Relaxed point defects in TeZn3La4Se2S2O4 (I-4m2)

Each is one defect in a periodic cell, named by the atoms that it adds and removes. Nearby atoms may have rearranged, and its site needn't be the most stable one. Unless it was free, the lattice is the bulk crystal's, which may come from another functional.

As in place of one Se atom (AsLa32O32S16Se15Te8Zn24, charge +1), loosely relaxed in r2SCAN:
128
Lattice="8.0711 -8.0711 0 8.0711 8.0711 0 -2.0178 -2.0178 20.7729" pbc="T T T"
Te 8.07 -8.052 0.025
Te 8.068 -4.049 0.037
Te 4.021 0.027 0.038
Te 8.074 0 0.025
Te 12.114 0.007 0.045
Te 8.047 4.047 0.044
Te 12.094 -4.019 0.073
La 5.892 -5.888 1.842
La 6.06 -1.978 2.098
La 10.09 -2.022 2.148
La 2.037 1.929 2.116
La 6.056 2.027 2.096
La 10.048 2.008 2.105
La 6.151 6.048 2.142
La 2.014 -2.015 2.171
O 6.086 -4.056 3.274
O 9.976 -4.126 3.331
O 6.06 0.008 3.333
O 14.693 0.452 3.344
O 4.029 2.022 3.335
O 12.127 1.969 3.303
O 10.095 4.017 3.337
O 6.056 4.057 3.315
O 7.689 -6.524 3.36
O 4.057 -2.023 3.359
O 8.067 -2.029 3.395
O 12.193 -1.904 3.367
O 2.024 0 3.439
O 10.085 0 3.372
O 8.063 2.018 3.366
O 8.074 6.058 3.486
La 4.042 -4.05 4.587
La 7.994 -3.991 4.644
La 12.103 -4.037 4.574
La 4.089 -0.003 4.627
La 8.053 0.008 4.62
La 8.079 3.991 4.639
La 12.018 0.067 4.673
La 0.222 -0.173 4.997
S 6.005 -6.008 6.202
S 10.103 -6.005 6.178
S 2.116 -2.128 6.232
S 6.101 -2.034 6.219
S 10.095 -2.022 6.197
S 14.075 -2.038 6.173
S 6.05 2.024 6.221
S 10.095 1.993 6.226
Zn 4.079 -2.041 7.616
Zn 8.103 -2.017 7.61
Zn 12.107 -2.019 7.604
Zn 4.023 2.015 7.605
Zn 8.062 1.979 7.603
Zn 12.138 2.017 7.618
Zn 8.014 -6.065 7.666
Zn 7.98 6.027 7.742
As 0.007 -0.003 8.895
Se 4.05 -4.045 9
Se 8.081 -4.016 8.978
Se 4.065 -0.009 8.96
Se 8.078 -0.014 8.982
Se 12.097 -0.007 8.975
Se 4.035 4.033 8.968
Se 8.072 3.968 8.987
Zn 6.145 -8.083 10.295
Zn 1.944 -0.009 10.278
Zn 6.073 -4.065 10.41
Zn 10.095 -4.062 10.394
Zn 2.028 -4.02 10.407
Zn 6.055 -0.008 10.39
Zn 10.102 -0.01 10.388
Zn 6.045 4.031 10.394
Se 6.054 -6.083 11.782
Se 2.025 -1.998 11.776
Se 6.055 -2.025 11.781
Se 10.09 -2.03 11.777
Se 14.121 -2.018 11.772
Se 2.025 1.992 11.767
Se 6.048 2.011 11.78
Se 10.09 2.014 11.778
Zn 4.045 -6.054 13.163
Zn 8.081 -6.066 13.157
Zn 0.002 -2.013 13.157
Zn 4.03 -2.016 13.163
Zn 8.072 -2.016 13.165
Zn 12.115 -2.02 13.16
Zn 4.022 2.019 13.161
Zn 8.068 2.021 13.163
S 4.036 -4.033 14.523
S 8.073 -4.035 14.517
S 0.005 -0.003 14.528
S 4.037 0.002 14.527
S 8.067 0.001 14.521
S 12.104 -0.003 14.521
S 4.033 4.031 14.523
S 8.071 4.031 14.519
La 6.059 -6.043 16.147
La 6.055 6.056 16.144
La 10.085 -6.048 16.164
La 2.014 -2.007 16.159
La 6.05 -2.012 16.165
La 10.08 -2.018 16.151
La 6.046 2.023 16.164
La 10.08 2.028 16.157
O 6.053 -8.065 17.415
O 4.034 -6.045 17.393
O 8.068 -6.046 17.409
O 2.012 -4.026 17.431
O 6.052 -4.032 17.433
O 10.085 -4.029 17.439
O -0.004 -2.008 17.399
O 4.032 -2.011 17.411
O 8.068 -2.013 17.409
O 12.103 -2.014 17.39
O 2.015 0.007 17.442
O 6.049 0.005 17.442
O 10.082 0.004 17.425
O 4.03 2.023 17.416
O 8.064 2.025 17.406
O 6.046 4.043 17.426
La 8.064 -8.065 18.634
La 4.032 -4.03 18.627
La 8.069 -4.03 18.641
La 12.106 -4.026 18.64
La 4.03 0.006 18.642
La 8.068 0.007 18.631
La 12.109 0.002 18.596
La 8.057 4.051 18.634
Te 10.033 2.064 20.748
